Relaxed point defects in Bi14SO24 (Cm)

Each is one defect in a periodic cell, named by the atoms that it adds and removes. Nearby atoms may have rearranged, and its site needn't be the most stable one. Unless it was free, the lattice is the bulk crystal's, which may come from another functional.

Be in place of one Bi atom (BeBi27O48S2, charge -1), loosely relaxed in r2SCAN:
78
Lattice="-0.0126 8.6251 -6.1657 0.0126 8.6251 6.1657 12.3266 0 -0.004" pbc="T T T"
Bi 12.281 8.651 -6.092
Bi 8.77 8.779 -5.46
O 3.472 8.605 -5.406
O 0.396 7.29 -4.4
O 0.469 9.995 -4.357
S 4.285 8.59 -4.158
Bi 10.675 5.868 -4.121
O 5.062 7.336 -4.092
O 5.19 9.758 -4.143
O 8.973 7.244 -3.708
Bi 11.067 11.383 -3.733
O 8.959 9.978 -3.65
O 8.902 4.418 -3.011
O 3.371 8.661 -2.984
O 8.931 12.884 -2.95
Bi 7.189 5.674 -2.931
Bi 7.269 11.576 -2.929
Bi 0.649 8.542 -2.58
O 5.829 4.103 -2.134
O 11.175 7.186 -2.101
O 11.201 9.868 -2.148
O 5.799 13.068 -2.119
O 11.89 4.284 -2.039
O 12.237 12.591 -2.039
Bi 9.441 8.601 -1.902
Bi 3.506 5.757 -1.624
Bi 3.625 11.512 -1.626
Bi 9.755 2.909 -1.538
Bi 9.673 14.432 -1.526
O 7.736 15.243 -1.176
O 1.621 2.085 -1.075
O 1.587 6.522 -1.089
O 1.567 15.179 -1.064
O 7.648 6.517 -0.972
O 7.792 10.754 -0.984
O 1.693 10.871 -0.994
O 7.814 2.072 -0.86
Be 0.672 12.015 -0.765
Bi 5.862 2.896 -0.389
Bi 11.976 5.651 -0.429
Bi 5.827 14.303 -0.419
O 3.761 12.971 -0.068
O 3.617 4.426 0.02
O 9.827 4.368 -0.019
Bi 6.145 8.626 0.022
O 4.33 7.327 0.148
O 10.526 1.392 0.246
O 4.365 10.004 0.203
O 10.487 15.967 0.236
O 9.536 13.309 0.259
Bi 2.613 8.697 0.625
O 0.682 12.792 0.603
Bi 2.238 2.875 0.84
Bi 2.159 14.265 0.823
Bi 8.354 5.729 0.915
O 9.569 8.606 0.854
Bi 8.398 11.547 0.919
O 0.582 4.167 1.045
O 6.755 4.354 1.028
O 6.665 12.785 1.055
O 6.565 7.301 1.751
O 6.591 9.985 1.77
Bi 4.607 5.885 2.129
O 11.245 7.367 2.09
S 10.373 8.559 2.107
Bi 4.791 11.349 2.159
O 11.156 9.79 2.262
O 2.813 7.287 2.369
O 2.793 9.981 2.417
O 2.828 4.457 3.109
Bi 1.049 11.534 3.142
O 2.657 12.91 3.081
Bi 1.033 5.627 3.206
O 9.425 8.429 3.263
Bi 6.824 8.543 3.562
O 4.979 7.222 4.004
O 5 9.968 4.003
Bi 3.219 8.62 4.2

Be in place of one Bi atom (BeBi27O48S2, charge +1), loosely relaxed in r2SCAN:
78
Lattice="-0.0126 8.6251 -6.1657 0.0126 8.6251 6.1657 12.3266 0 -0.004" pbc="T T T"
O 3.381 8.676 -5.435
Bi 8.684 8.765 -5.441
O 0.448 10.101 -4.457
O 0.302 7.385 -4.439
O 4.825 7.211 -4.152
S 4.226 8.562 -4.209
O 5.273 9.601 -4.226
Bi 10.681 5.955 -4.129
Bi 10.827 11.405 -3.855
O 8.981 7.337 -3.659
O 8.916 10.029 -3.63
O 2.585 4.368 -3.121
O 8.828 4.43 -3.001
O 3.353 8.755 -3.013
O 8.899 12.824 -2.959
Bi 7.143 5.716 -2.886
Bi 7.194 11.57 -2.903
Bi 0.657 8.721 -2.663
O 11.166 9.947 -2.243
O 5.786 13.165 -2.177
O 5.768 4.167 -2.122
O 11.871 4.367 -2.075
O 11.183 7.24 -2.109
O 12.23 12.79 -2.084
Bi 9.464 8.637 -1.869
Bi 3.45 5.789 -1.623
Bi 3.625 11.455 -1.598
Bi 9.673 2.951 -1.548
Bi 9.616 14.434 -1.519
O 1.531 15.165 -1.182
O 7.678 15.302 -1.161
O 1.565 6.624 -1.057
O 1.627 10.91 -1.135
O 1.541 2.227 -1.013
O 7.682 6.567 -0.963
O 7.669 10.776 -0.95
O 7.779 2.104 -0.878
Be 0.652 12.082 -0.827
Bi 11.944 5.798 -0.498
Bi 5.808 2.918 -0.406
Bi 5.783 14.334 -0.424
O 3.707 12.975 -0.076
Bi 12.219 0.094 0.021
O 9.77 4.329 0.016
O 3.644 4.434 -0.003
Bi 5.994 8.674 0.007
O 4.22 10.058 0.18
O 10.402 15.998 0.209
O 10.448 1.417 0.315
O 4.205 7.401 0.327
O 9.484 13.32 0.282
O 0.642 12.784 0.572
Bi 2.435 8.672 0.67
O 10.626 8.125 0.848
Bi 2.113 14.249 0.786
Bi 2.243 2.938 0.913
Bi 8.338 5.766 0.928
Bi 8.314 11.629 0.917
O 6.591 12.851 1.04
O 6.645 4.483 1.053
O 0.757 4.498 1.265
O 6.589 7.307 1.705
O 6.438 9.971 1.751
Bi 4.763 5.799 2.058
S 11.081 8.082 2.247
Bi 4.685 11.354 2.159
O 2.4 7.145 2.388
O 2.831 9.901 2.443
O 11.581 6.64 2.476
O 12.19 8.999 2.499
O 2.898 4.385 3.065
Bi 1.174 5.558 3.143
O 9.961 8.29 3.18
Bi 0.988 11.598 3.208
Bi 6.722 8.579 3.537
O 4.893 7.33 3.847
O 4.97 10.01 4.092
Bi 3.142 8.624 4.227

Be in place of one Bi atom (BeBi27O48S2, atomic moments summing to 0.9 μB), loosely relaxed in r2SCAN:
78
Lattice="-0.0126 8.6251 -6.1657 0.0126 8.6251 6.1657 12.3266 0 -0.004" pbc="T T T"
O 3.432 8.665 -5.424
Bi 8.722 8.787 -5.44
O 0.353 7.354 -4.423
O 0.447 10.067 -4.408
S 4.259 8.549 -4.188
O 5.333 9.561 -4.207
Bi 10.693 5.947 -4.118
O 4.827 7.186 -4.109
Bi 10.914 11.42 -3.782
O 8.969 7.305 -3.678
O 8.939 10.018 -3.631
O 8.846 4.421 -3.003
O 3.379 8.778 -3.005
Bi 7.162 5.709 -2.91
Bi 7.229 11.575 -2.908
O 8.925 12.839 -2.936
Bi 0.651 8.666 -2.626
O 11.183 9.935 -2.186
O 5.788 13.131 -2.159
O 5.782 4.166 -2.111
O 11.182 7.236 -2.129
O 12.184 12.694 -2.071
O 11.885 4.344 -2.031
Bi 9.461 8.621 -1.872
Bi 3.473 5.781 -1.613
Bi 3.63 11.481 -1.606
Bi 9.707 2.942 -1.538
Bi 9.644 14.43 -1.506
O 7.698 15.279 -1.175
O 1.645 10.911 -1.109
O 1.607 15.187 -1.122
O 1.563 2.168 -1.033
O 1.572 6.588 -1.046
O 7.685 6.557 -0.97
O 7.71 10.775 -0.955
O 7.793 2.116 -0.859
Be 0.642 12.062 -0.817
Bi 11.945 5.754 -0.451
Bi 5.823 2.922 -0.394
Bi 5.808 14.333 -0.431
O 3.727 12.971 -0.064
Bi 12.253 0.089 0.044
O 3.629 4.446 0.029
O 9.792 4.358 0.001
Bi 6.053 8.671 -0.001
O 4.256 7.366 0.241
O 4.271 10.031 0.203
O 10.444 16.003 0.232
O 10.479 1.423 0.274
O 9.509 13.311 0.284
O 0.653 12.798 0.566
Bi 2.5 8.678 0.667
O 10.277 8.312 0.779
Bi 2.131 14.256 0.807
Bi 2.229 2.92 0.894
Bi 8.333 5.758 0.926
Bi 8.344 11.608 0.927
O 6.665 4.444 1.043
O 6.632 12.847 1.048
O 0.661 4.369 1.149
O 6.569 7.318 1.711
O 6.499 9.986 1.744
Bi 4.686 5.853 2.084
S 10.789 8.181 2.16
Bi 4.712 11.358 2.161
O 11.266 6.754 2.325
O 2.621 7.225 2.399
O 11.907 9.094 2.414
O 2.805 9.964 2.447
O 2.869 4.389 3.059
O 9.689 8.405 3.13
O 2.62 12.945 3.073
Bi 1.12 5.59 3.157
Bi 1.002 11.562 3.188
Bi 6.785 8.578 3.532
O 4.955 7.302 3.913
O 5.001 10 4.038
Bi 3.185 8.623 4.225
